Crystal record: Mg6Ga2N (Fm-3m)

The starting structure is a guess, made by putting other elements into a known structure and scaling its cell.

We optimised the atoms and lattice with plane-wave r2SCAN in our DFT code, keeping the symmetry. For comparison we relaxed it with the hybrid HSE06 (our DFT code) and PBEsol (our DFT code).

Computing times, on virtual CPUs of a shared AMD EPYC server
Method | k-points | One run
r2SCAN (our DFT code) | 6×6×6 | 18 s on 1 CPU
PBEsol (our DFT code) | 6×6×6 | 13 s on 1 CPU
r2SCAN+D4 (our DFT code) | 6×6×6 | 9.9 s on 1 CPU
SCAN+rVV10 (VASP) | 6×6×6 | not given
HSE06 (our DFT code) | 6×6×6 | 42 s on 4 CPUs
One run is the wall time to compute the 9-atom cell from scratch, at fixed geometry with those k-points, plus any analysis of its bands, orbitals and charges, which differs between methods.

The resistivity is only the part that phonons cause in a perfect, ordered crystal, by the Boltzmann equation with harmonic phonons and no thermal expansion. In tests, half of 74 compounds measured 1.1 to 2 times r2SCAN's value, or 1.2 to 2.1 times PBEsol's, in part from their defects. A quarter measured more, carbides often several times as much, and a few about a third less than was computed. HSE06 tends to make a metal's bands too wide and its moments too large, so a GGA is often nearer to measurement. The density of states is a broadened average over interpolated bands, and can be 20% or more from the value at the Fermi level itself.

The crystal is cubic (Fm-3m). Its primitive cell in extended XYZ format, in Å:
9
Lattice="0 4.2883 4.2883 4.2883 0 4.2883 4.2883 4.2883 0" pbc="T T T"
N 0 0 0
Mg 2.113 4.288 4.288
Mg 6.464 4.288 4.288
Mg 4.288 2.113 4.288
Mg 4.288 6.464 4.288
Mg 4.288 4.288 2.113
Mg 4.288 4.288 6.464
Ga 2.144 2.144 2.144
Ga 6.432 6.432 6.432

Property | r2SCAN | HSE06 | PBEsol
Formation energy (eV/atom) | −0.305 | −0.250 | −0.280
Volume per atom (Å³) | 17.52 | 17.77 | 17.52
Resistivity from phonons at 300 K (mean over directions), in μΩ cm | 17.5 | n/a | 16.4
Bulk modulus (GPa) | n/a | n/a | 56
Density of states at E_F (states/eV per atom) | 0.41 | 0.38 | 0.44
Highest phonon at Γ (cm⁻¹) | n/a | 487 | 481

It has no band gap in r2SCAN, and the states at the Fermi level are mainly Ga p. It has none in HSE06 either.

At 0 K, r2SCAN finds no imaginary vibration in a supercell of 72 atoms.